Relaxed structures from a DFT study of a Si dangling bond (backed by three O) near the interface of SiO2 on Si(001) (model 2)

They can include metastable forms and reference structures, such as a clean host or a free molecule. Learned potentials proposed many of the starting structures, and made any amorphous part.

A reaction's end (FH7O84Si167), relaxed in r2SCAN:
259
Lattice="12.1738 0 0 0 12.1738 0 0.0833 -0.0539 29.9199" pbc="T T T"
H 12.118 8.175 0.06
Si 9.068 6.962 0.232
Si 7.017 10.745 0.546
Si 4.101 5.247 0.667
O 7.844 7.934 0.685
Si 0.921 0.404 0.821
O 8.606 5.577 0.932
H 3.493 1.231 1.149
Si 10.052 3.01 1.095
O 3.849 6.798 1.056
Si 11.165 7.759 1.104
O 2.035 11.42 1.143
Si 4.879 1.757 1.235
Si 0.017 4.097 1.217
Si 10.901 11.639 1.269
O 2.977 9.098 1.886
Si 7.304 8.847 1.955
Si 6.134 0.054 2.214
Si 8.729 4.592 2.237
Si 1.124 2.334 2.297
Si 4.726 3.762 2.374
Si 3.531 7.648 2.414
Si 9.912 1.151 2.484
Si 12.051 6.065 2.467
Si 10.989 9.654 2.477
Si 2.505 10.563 2.455
Si 6.731 4.271 3.535
Si 5.578 7.997 3.509
Si 7.919 0.661 3.635
Si 9.025 9.189 3.627
Si 4.345 11.493 3.617
Si 2.946 3.005 3.682
Si 1.791 6.673 3.706
Si 10.268 5.458 3.824
Si 0.632 10.223 3.833
Si 11.639 1.812 3.876
Si 6.122 6.123 4.897
Si 3.671 1.162 4.975
Si 7.301 2.477 4.99
Si 9.632 7.349 5.046
Si 4.931 9.711 5.018
Si 8.485 10.996 5.019
Si 2.384 4.836 5.053
Si 0.044 12.107 5.13
Si 10.966 3.655 5.159
Si 1.218 8.427 5.169
Si 5.481 1.826 6.35
Si 4.285 5.474 6.308
Si 1.89 0.561 6.418
Si 9.106 3.032 6.425
Si 7.85 6.7 6.403
Si 11.496 7.885 6.431
Si 3.099 9.088 6.404
Si 6.698 10.357 6.404
Si 10.331 11.539 6.402
Si 0.611 4.269 6.487
Si 6.09 0.008 7.738
Si 4.877 3.655 7.716
Si 3.675 7.265 7.744
Si 9.736 1.192 7.76
Si 1.246 2.396 7.769
Si 8.495 4.871 7.763
Si 12.136 6.088 7.816
Si 7.274 8.527 7.766
Si 10.935 9.726 7.777
Si 2.48 10.915 7.771
Si 7.919 0.58 9.107
Si 11.582 1.774 9.115
Si 3.063 3.033 9.114
Si 6.684 4.246 9.123
Si 1.827 6.711 9.119
Si 5.46 7.91 9.128
Si 9.107 9.116 9.118
Si 0.62 10.327 9.109
Si 4.288 11.565 9.12
Si 10.315 5.458 9.151
Si 3.662 1.198 10.489
Si 7.288 2.386 10.461
Si 10.943 3.596 10.459
Si 2.436 4.87 10.451
Si 6.098 6.096 10.475
Si 9.725 7.315 10.485
Si 1.223 8.532 10.505
Si 4.864 9.746 10.487
Si 8.527 10.941 10.482
Si 12.196 12.127 10.503
Si 9.118 2.955 11.806
Si 0.598 4.245 11.786
Si 4.266 5.481 11.807
Si 7.913 6.727 11.848
Si 6.696 10.355 11.827
Si 1.855 0.559 11.874
Si 5.482 1.785 11.857
Si 11.543 7.933 11.851
Si 3.039 9.182 11.869
Si 10.368 11.492 11.859
Si 1.243 2.435 13.136
Si 8.509 4.822 13.085
Si 12.124 6.066 13.127
Si 3.683 7.328 13.14
Si 9.717 1.124 13.192
Si 4.898 3.655 13.157
Si 7.355 8.598 13.214
Si 6.028 12.11 13.24
Si 10.978 9.714 13.32
Si 2.426 10.941 13.354
Si 11.593 1.785 14.447
Si 1.797 6.73 14.384
Si 3.082 3.034 14.486
Si 6.736 4.269 14.499
Si 10.279 5.419 14.466
Si 5.518 7.958 14.498
Si 7.873 0.487 14.556
Si 9.138 9.158 14.707
Si 4.272 11.501 14.744
Si 0.591 10.336 14.771
Si 2.545 4.969 15.688
Si 7.395 2.418 15.771
Si 10.97 3.587 15.781
Si 6.359 6.201 15.795
Si 9.408 7.103 15.874
Si 12.136 0.135 16.017
Si 3.677 1.289 15.952
Si 1.151 8.336 15.983
Si 4.853 9.562 16.106
Si 8.481 10.982 16.149
O 7.87 6.645 16.427
Si 0.624 4.441 16.958
Si 4.235 6.043 17
Si 9.298 2.607 17.14
Si 11.493 7.249 17.145
Si 10.076 0.291 17.244
Si 5.595 2.007 17.163
Si 1.806 0.874 17.322
Si 3.207 8.217 17.292
Si 6.734 9.962 17.529
O 12.135 5.812 17.597
O 5.452 3.389 18.018
O 6.019 0.873 18.237
H 2.182 11.911 18.202
Si 1.554 2.958 18.49
O 8.932 3.39 18.558
Si 4.358 4.41 18.644
O 11.351 7.986 18.579
O 3.022 3.534 18.908
O 2.993 8.5 18.904
Si 6.007 11.624 18.989
O 9.972 10.133 19.082
O 8.83 7.863 19.442
Si 7.278 8.411 19.351
Si 10.485 11.637 19.383
O 6.255 7.138 19.488
Si 10.258 8.627 19.552
O 4.517 11.414 19.612
O 12.064 11.69 19.829
O 0.764 2.894 19.903
O 4.896 4.943 20.074
Si 8.904 3.2 20.171
O 7.077 11.694 20.199
O 7.97 1.946 20.547
Si 2.946 8.328 20.517
O 10.436 2.921 20.592
Si 5.398 6.367 20.649
H 7.048 9.224 20.567
O 9.644 12.135 20.678
O 2.311 0.055 20.817
Si 8.122 0.416 21.044
O 8.309 4.47 20.991
O 4.088 7.27 21.01
O 1.45 7.922 20.99
O 10.976 8.691 20.991
Si 3.648 11.296 20.966
Si 11.932 2.774 21.134
O 3.244 9.756 21.197
Si 0.734 12.099 21.158
Si 12.19 7.926 21.748
O 12.231 1.288 21.765
O 11.702 6.389 21.829
O 6.356 5.989 21.911
O 4.545 11.743 22.224
O 12.187 3.838 22.3
Si 7.374 4.769 22.298
O 0.624 10.983 22.293
H 7.815 0.215 22.454
H 10.704 1.123 22.647
O 6.581 3.414 22.719
F 9.882 1.5 22.909
Si 11.987 5.288 22.966
O 0.083 8.65 23.209
O 8.265 5.179 23.594
Si 12.207 10.23 23.582
O 1.167 5.744 23.699
Si 4.599 0.026 23.769
O 4.977 1.587 23.758
O 10.719 10.834 23.828
Si 6.141 2.645 24.078
O 10.82 5.322 24.062
O 3.141 11.939 24.427
O 5.704 11.402 24.619
Si 9.431 4.812 24.668
O 7.375 1.855 24.782
O 8.206 10.67 24.772
O 9.579 3.224 24.917
O 0.969 10.514 24.876
O 3.27 5.226 25.001
O 5.653 6.352 24.976
O 6.327 8.89 24.956
O 5.529 3.747 25.081
Si 9.72 11.117 25.078
Si 1.681 5.39 25.178
Si 6.727 10.406 25.348
O 9.665 0.531 25.417
Si 8.829 1.924 25.506
Si 4.775 5.096 25.501
Si 2.393 10.992 25.495
O 1.015 3.961 25.602
Si 6.05 7.619 25.897
O 3.317 9.718 25.869
O 9.193 5.565 26.082
O 1.295 6.609 26.181
O 10.292 10.126 26.222
O 2.934 2.437 26.585
O 0.465 1.547 26.806
Si 1.396 2.898 26.771
O 7.361 7.307 26.786
O 4.83 7.903 26.917
O 2.156 11.747 26.901
O 6.667 10.552 26.98
O 8.623 2.223 27.082
O 4.74 5.143 27.119
H 3.644 2.666 27.194
Si 8.274 6.081 27.303
Si 3.72 9.005 27.277
O 12.011 8.483 27.492
Si 1.092 7.421 27.574
Si 11.12 9.854 27.572
Si 0.894 0.221 27.67
O 7.318 4.853 27.777
O 11.994 11.199 27.828
O 2.413 8.307 27.918
O 5.479 2.919 28.096
O 1.137 3.683 28.145
Si 5.789 4.517 28.162
O 5.5 0.298 28.276
O 4.412 10.056 28.311
Si 5.827 10.871 28.358
O 9.274 0.149 28.517
O 9.164 6.627 28.544
Si 8.834 1.708 28.579
O 0.926 6.271 28.721
O 10.004 9.779 28.77
Si 5.855 1.67 29.072
O 1.248 0.734 29.169
Si 1.309 4.781 29.295
O 7.442 1.779 29.398
O 9.855 2.65 29.407
O 5.49 5.132 29.618
Si 9.387 11.083 29.595
O 2.881 4.711 29.748

A reaction's end (FH7O84Si167), relaxed in r2SCAN:
259
Lattice="12.1738 0 0 0 12.1738 0 0.0833 -0.0539 29.9199" pbc="T T T"
H 12.123 8.18 0.056
Si 9.065 6.947 0.205
Si 7.024 10.746 0.542
Si 4.107 5.248 0.665
O 7.849 7.932 0.662
Si 0.935 0.408 0.815
O 8.603 5.574 0.929
H 3.53 1.231 1.118
Si 10.061 3.008 1.1
O 3.867 6.8 1.056
Si 11.162 7.754 1.089
O 2.044 11.422 1.141
Si 4.915 1.761 1.218
Si 0.024 4.095 1.22
Si 10.908 11.643 1.256
Si 7.315 8.841 1.94
O 2.986 9.099 1.884
Si 6.147 0.053 2.213
Si 8.733 4.591 2.234
Si 1.134 2.333 2.298
Si 4.737 3.759 2.369
Si 3.541 7.649 2.413
Si 9.922 1.147 2.486
Si 12.054 6.068 2.462
Si 10.992 9.654 2.462
Si 2.513 10.564 2.453
Si 6.737 4.272 3.535
Si 5.587 7.998 3.506
Si 7.929 0.659 3.637
Si 9.032 9.186 3.619
Si 4.353 11.496 3.614
Si 2.958 3.003 3.679
Si 1.796 6.674 3.702
Si 10.274 5.458 3.821
Si 0.635 10.22 3.826
Si 11.649 1.81 3.876
Si 6.128 6.124 4.896
Si 3.678 1.162 4.975
Si 7.308 2.476 4.99
Si 2.391 4.837 5.05
Si 9.638 7.349 5.044
Si 4.938 9.712 5.015
Si 8.491 10.99 5.017
Si 0.049 12.103 5.129
Si 10.972 3.654 5.157
Si 1.222 8.428 5.166
Si 4.29 5.477 6.308
Si 1.895 0.56 6.418
Si 5.487 1.827 6.35
Si 9.112 3.031 6.425
Si 7.856 6.701 6.404
Si 11.501 7.885 6.432
Si 3.103 9.091 6.402
Si 6.704 10.356 6.404
Si 10.335 11.536 6.403
Si 0.617 4.268 6.485
Si 6.096 0.009 7.739
Si 4.882 3.656 7.716
Si 3.68 7.269 7.745
Si 9.739 1.19 7.761
Si 1.25 2.396 7.77
Si 8.5 4.87 7.764
Si 12.142 6.086 7.817
Si 7.279 8.527 7.768
Si 10.938 9.725 7.78
Si 2.484 10.917 7.774
Si 7.922 0.58 9.111
Si 11.585 1.774 9.118
Si 3.068 3.034 9.115
Si 6.688 4.246 9.125
Si 1.833 6.711 9.121
Si 5.465 7.913 9.132
Si 9.109 9.116 9.124
Si 0.622 10.329 9.113
Si 4.293 11.568 9.121
Si 10.319 5.458 9.154
Si 3.669 1.2 10.492
Si 7.289 2.386 10.466
Si 10.944 3.595 10.463
Si 2.442 4.87 10.456
Si 6.099 6.096 10.476
Si 9.726 7.313 10.49
Si 1.226 8.532 10.506
Si 4.871 9.753 10.492
Si 8.527 10.941 10.491
Si 12.196 12.13 10.51
Si 9.118 2.956 11.814
Si 0.602 4.246 11.787
Si 4.273 5.478 11.816
Si 6.697 10.363 11.844
Si 1.86 0.56 11.874
Si 5.486 1.787 11.867
Si 7.911 6.726 11.852
Si 11.546 7.935 11.853
Si 3.044 9.182 11.866
Si 10.364 11.498 11.87
Si 1.25 2.436 13.137
Si 8.501 4.82 13.092
Si 12.124 6.066 13.129
Si 3.687 7.331 13.141
Si 9.712 1.13 13.21
Si 4.904 3.653 13.175
Si 7.352 8.595 13.222
Si 10.98 9.716 13.323
Si 2.43 10.939 13.35
Si 6.035 12.122 13.264
Si 11.6 1.788 14.447
Si 1.801 6.733 14.38
Si 3.082 3.032 14.498
Si 6.741 4.262 14.527
Si 10.272 5.424 14.463
Si 5.517 7.952 14.511
Si 7.871 0.513 14.599
Si 9.137 9.159 14.707
Si 0.599 10.339 14.767
Si 4.268 11.495 14.75
Si 2.544 4.975 15.689
Si 10.974 3.595 15.77
Si 6.353 6.196 15.816
Si 7.399 2.439 15.852
Si 9.402 7.106 15.873
Si 12.15 0.139 16.016
Si 3.665 1.277 15.959
Si 1.157 8.342 15.976
Si 4.857 9.56 16.115
Si 8.488 10.979 16.16
O 7.868 6.646 16.437
Si 0.612 4.473 16.946
Si 4.222 6.023 17.032
Si 11.486 7.277 17.132
Si 10.101 0.277 17.247
Si 5.564 1.979 17.195
Si 9.354 2.608 17.18
Si 1.795 0.899 17.343
Si 3.21 8.214 17.294
Si 6.747 9.941 17.541
O 12.125 5.842 17.599
O 5.312 3.319 18.085
O 6.023 0.833 18.245
H 2.163 11.941 18.232
Si 1.455 2.986 18.507
O 11.334 8.066 18.537
O 9.143 3.395 18.634
Si 4.263 4.389 18.699
O 3.002 8.522 18.9
O 2.884 3.593 19.034
Si 6.011 11.591 19.009
O 9.908 10.16 19.167
O 8.833 7.846 19.439
Si 7.276 8.38 19.357
Si 10.496 11.649 19.398
O 6.259 7.102 19.501
Si 10.244 8.64 19.557
O 4.525 11.363 19.621
O 0.465 2.908 19.79
O 12.061 11.674 19.866
O 4.867 4.922 20.101
Si 8.905 3.221 20.231
O 7.057 11.69 20.255
O 7.886 1.985 20.457
Si 2.941 8.324 20.509
H 7.038 9.2 20.566
O 9.642 0.063 20.653
Si 5.377 6.349 20.657
O 2.329 0.026 20.808
Si 8.118 0.481 20.959
O 10.304 2.87 20.953
O 8.242 4.499 20.976
O 4.074 7.26 20.998
O 1.444 7.904 20.951
O 10.981 8.672 20.985
Si 3.656 11.268 20.979
Si 11.889 2.739 21.201
O 3.244 9.732 21.222
Si 0.754 12.093 21.185
Si 12.198 7.904 21.73
O 0.16 1.298 21.781
O 11.707 6.368 21.797
O 6.303 5.98 21.943
O 4.564 11.721 22.226
O 0.119 3.845 22.288
Si 7.338 4.775 22.311
O 0.658 10.959 22.303
F 7.912 0.391 22.52
O 6.601 3.392 22.748
H 8.998 8.271 22.753
Si 12.003 5.281 22.943
H 8.336 8.112 23.05
O 0.112 8.616 23.193
O 8.239 5.215 23.587
Si 12.219 10.194 23.572
O 1.144 5.785 23.712
Si 4.602 0.006 23.771
O 4.963 1.572 23.76
O 10.708 10.742 23.787
O 10.808 5.296 24.011
Si 6.114 2.635 24.102
O 3.139 11.904 24.413
Si 9.421 4.779 24.612
O 5.704 11.396 24.639
O 9.548 3.165 24.713
O 8.204 10.626 24.791
O 7.313 1.87 24.886
O 0.961 10.483 24.882
O 3.226 5.226 25.015
O 5.598 6.36 24.957
O 6.312 8.879 24.956
Si 9.721 11.094 25.023
O 5.475 3.753 25.067
O 9.66 0.534 25.235
Si 1.641 5.405 25.187
Si 8.835 1.913 25.445
Si 6.723 10.389 25.356
Si 4.734 5.102 25.496
Si 2.387 10.973 25.492
O 0.964 3.978 25.605
Si 6.042 7.602 25.889
O 3.313 9.704 25.885
O 9.202 5.447 26.074
O 1.267 6.621 26.194
O 10.316 10.182 26.22
O 2.913 2.463 26.536
O 7.379 7.242 26.722
O 0.451 1.554 26.817
Si 1.377 2.91 26.76
O 4.857 7.908 26.945
O 2.152 11.756 26.884
O 8.806 2.244 27.026
O 6.664 10.529 26.989
O 4.723 5.159 27.114
H 3.622 2.635 27.164
Si 8.276 6.017 27.272
Si 3.727 8.996 27.291
O 12.014 8.501 27.499
Si 1.086 7.429 27.588
Si 11.127 9.875 27.57
Si 0.903 0.23 27.671
O 7.3 4.807 27.756
O 2.421 8.293 27.931
O 12.008 11.208 27.858
O 5.423 2.913 28.074
O 1.149 3.689 28.142
Si 5.765 4.506 28.147
O 5.501 0.292 28.268
O 4.406 10.056 28.326
Si 5.825 10.864 28.362
O 9.28 0.151 28.496
Si 8.883 1.723 28.535
O 9.15 6.584 28.519
O 0.915 6.275 28.731
O 10 9.785 28.759
Si 5.864 1.675 29.038
O 1.275 0.745 29.166
O 7.458 1.827 29.286
Si 1.309 4.784 29.297
O 9.882 2.643 29.411
O 5.489 5.122 29.608
Si 9.389 11.092 29.582
O 2.879 4.722 29.755

A reaction's end (FH7O84Si167), relaxed in r2SCAN:
259
Lattice="12.1738 0 0 0 12.1738 0 0.0833 -0.0539 29.9199" pbc="T T T"
H 12.122 8.183 0.052
Si 9.064 6.953 0.197
Si 7.03 10.751 0.538
Si 4.104 5.249 0.66
O 7.847 7.935 0.655
Si 0.933 0.412 0.813
O 8.602 5.577 0.915
O 3.857 6.8 1.049
H 3.517 1.234 1.116
Si 10.057 3.012 1.082
Si 11.16 7.758 1.084
O 2.042 11.424 1.136
Si 4.903 1.762 1.214
Si 0.02 4.098 1.213
Si 10.909 11.648 1.257
Si 7.313 8.843 1.934
O 2.983 9.102 1.878
Si 6.142 0.057 2.207
Si 8.731 4.594 2.222
Si 1.13 2.338 2.293
Si 4.734 3.761 2.364
Si 3.536 7.651 2.407
Si 2.51 10.566 2.448
Si 9.917 1.155 2.476
Si 12.051 6.07 2.456
Si 10.99 9.656 2.459
Si 6.736 4.275 3.527
Si 5.583 8.001 3.499
Si 7.926 0.664 3.629
Si 9.028 9.189 3.615
Si 4.349 11.498 3.61
Si 2.954 3.008 3.675
Si 1.792 6.677 3.698
Si 10.269 5.46 3.813
Si 0.633 10.224 3.822
Si 11.643 1.815 3.87
Si 6.126 6.127 4.89
Si 3.674 1.165 4.97
Si 7.305 2.48 4.984
Si 2.388 4.84 5.046
Si 9.635 7.351 5.039
Si 4.935 9.714 5.01
Si 8.488 10.995 5.011
Si 0.045 12.108 5.123
Si 10.968 3.658 5.152
Si 1.219 8.431 5.163
Si 5.484 1.831 6.345
Si 4.288 5.48 6.303
Si 1.891 0.564 6.413
Si 9.108 3.035 6.421
Si 7.853 6.704 6.399
Si 11.498 7.888 6.427
Si 3.1 9.094 6.398
Si 6.701 10.36 6.399
Si 10.332 11.54 6.398
Si 0.614 4.272 6.481
Si 6.093 0.012 7.734
Si 4.879 3.66 7.712
Si 3.677 7.272 7.741
Si 9.736 1.194 7.757
Si 1.247 2.399 7.766
Si 8.497 4.874 7.76
Si 12.139 6.09 7.813
Si 7.276 8.531 7.763
Si 10.934 9.729 7.776
Si 2.481 10.921 7.77
Si 7.918 0.584 9.107
Si 11.582 1.778 9.114
Si 3.065 3.038 9.112
Si 6.685 4.25 9.122
Si 1.83 6.715 9.117
Si 5.462 7.917 9.128
Si 9.106 9.119 9.121
Si 0.618 10.332 9.11
Si 4.29 11.572 9.117
Si 10.316 5.461 9.151
Si 3.666 1.204 10.489
Si 7.287 2.389 10.462
Si 10.942 3.599 10.46
Si 2.44 4.874 10.454
Si 6.097 6.1 10.473
Si 9.724 7.317 10.487
Si 1.223 8.536 10.502
Si 4.869 9.757 10.488
Si 8.524 10.945 10.487
Si 12.193 12.133 10.507
Si 9.115 2.96 11.811
Si 0.599 4.249 11.785
Si 4.271 5.483 11.813
Si 7.908 6.73 11.85
Si 11.543 7.938 11.85
Si 6.695 10.367 11.841
Si 1.858 0.565 11.871
Si 5.483 1.791 11.864
Si 3.042 9.186 11.863
Si 10.361 11.502 11.867
Si 1.247 2.44 13.136
Si 8.499 4.824 13.09
Si 12.121 6.07 13.126
Si 3.685 7.336 13.138
Si 9.709 1.134 13.208
Si 4.902 3.657 13.172
Si 7.35 8.6 13.219
Si 10.977 9.72 13.32
Si 2.429 10.944 13.347
Si 6.034 12.126 13.262
Si 11.597 1.793 14.447
Si 1.799 6.738 14.375
Si 3.081 3.036 14.495
Si 6.739 4.266 14.526
Si 10.269 5.427 14.461
Si 5.515 7.958 14.509
Si 7.87 0.516 14.598
Si 9.135 9.164 14.705
Si 4.267 11.498 14.748
Si 0.596 10.344 14.764
Si 2.541 4.98 15.685
Si 10.969 3.599 15.772
Si 6.35 6.2 15.814
Si 7.398 2.443 15.851
Si 9.4 7.11 15.871
Si 12.147 0.142 16.015
Si 3.666 1.281 15.957
Si 1.155 8.346 15.971
Si 4.859 9.566 16.116
Si 8.488 10.983 16.16
O 7.865 6.65 16.433
Si 0.609 4.48 16.942
Si 4.219 6.028 17.028
Si 11.484 7.283 17.131
Si 5.563 1.985 17.196
Si 9.351 2.605 17.184
Si 10.101 0.277 17.252
Si 1.795 0.904 17.338
Si 3.207 8.22 17.289
Si 6.749 9.95 17.545
O 12.123 5.848 17.596
O 5.306 3.325 18.082
O 6.026 0.843 18.248
H 2.161 11.947 18.228
Si 1.453 2.991 18.5
O 11.332 8.076 18.533
O 9.137 3.379 18.642
Si 4.258 4.396 18.698
O 2.994 8.526 18.894
O 2.879 3.6 19.034
Si 6.021 11.602 19.016
O 9.898 10.164 19.167
O 8.835 7.845 19.432
Si 7.28 8.384 19.357
Si 10.486 11.654 19.409
O 6.254 7.114 19.493
Si 10.242 8.646 19.558
O 4.526 11.37 19.614
O 0.455 2.903 19.774
O 12.056 11.673 19.868
O 4.864 4.933 20.097
Si 8.898 3.213 20.241
O 7.058 11.694 20.264
O 7.889 1.979 20.49
Si 2.933 8.328 20.503
H 7.051 9.199 20.572
O 9.643 0.065 20.668
Si 5.375 6.361 20.652
O 2.327 0.035 20.8
O 1.439 7.905 20.948
Si 8.113 0.472 21.025
O 10.304 2.887 20.966
O 8.233 4.502 20.969
O 4.07 7.27 20.994
O 10.985 8.687 20.981
Si 3.651 11.273 20.965
Si 11.891 2.747 21.194
O 3.236 9.74 21.213
Si 0.752 12.101 21.181
Si 12.191 7.91 21.728
O 0.161 1.306 21.777
O 11.702 6.374 21.793
O 6.304 5.998 21.936
O 4.559 11.72 22.219
O 0.143 3.855 22.27
Si 7.326 4.782 22.298
O 0.667 10.976 22.311
H 7.922 0.361 22.474
O 6.549 3.41 22.715
Si 12.002 5.284 22.932
O 0.128 8.623 23.189
F 8.973 8.07 23.544
O 8.221 5.167 23.594
Si 12.232 10.197 23.57
O 4.943 1.581 23.746
O 1.137 5.794 23.712
Si 4.601 0.013 23.758
O 10.725 10.757 23.799
H 8.54 8.835 23.853
O 10.805 5.269 23.995
Si 6.093 2.651 24.072
O 3.155 11.899 24.424
Si 9.42 4.772 24.608
O 5.744 11.42 24.6
O 9.558 3.155 24.741
O 8.222 10.539 24.729
O 7.313 1.864 24.809
O 6.295 8.885 24.943
O 0.97 10.482 24.886
O 3.227 5.222 25.003
O 5.598 6.356 24.95
Si 9.727 11.079 25.026
O 5.478 3.749 25.072
O 9.598 0.509 25.239
Si 1.642 5.407 25.18
Si 6.721 10.391 25.34
Si 8.807 1.913 25.44
Si 4.732 5.1 25.491
Si 2.394 10.968 25.496
O 0.969 3.979 25.6
Si 6.047 7.598 25.876
O 3.327 9.702 25.882
O 9.209 5.445 26.07
O 1.281 6.623 26.194
O 10.296 10.172 26.231
O 2.914 2.457 26.546
O 7.394 7.257 26.697
O 0.457 1.552 26.806
Si 1.378 2.911 26.757
O 4.869 7.904 26.94
O 2.158 11.749 26.89
O 8.733 2.223 27.022
O 6.688 10.556 26.965
O 4.718 5.157 27.109
H 3.626 2.659 27.163
Si 8.283 6.03 27.258
Si 3.74 8.993 27.288
O 12.024 8.505 27.496
Si 1.096 7.431 27.586
Si 11.13 9.872 27.573
Si 0.906 0.231 27.666
O 7.298 4.829 27.747
O 12.004 11.213 27.842
O 2.432 8.296 27.93
O 5.439 2.92 28.072
O 1.141 3.691 28.137
Si 5.767 4.515 28.143
O 5.512 0.299 28.255
O 4.432 10.057 28.31
Si 5.845 10.874 28.35
O 9.278 0.151 28.492
Si 8.866 1.719 28.536
O 9.15 6.598 28.509
O 0.922 6.279 28.73
O 10.008 9.786 28.765
Si 5.861 1.679 29.039
O 1.27 0.746 29.162
O 7.454 1.818 29.312
Si 1.31 4.785 29.292
O 9.874 2.649 29.39
O 5.488 5.13 29.603
Si 9.394 11.095 29.584
O 2.881 4.716 29.745
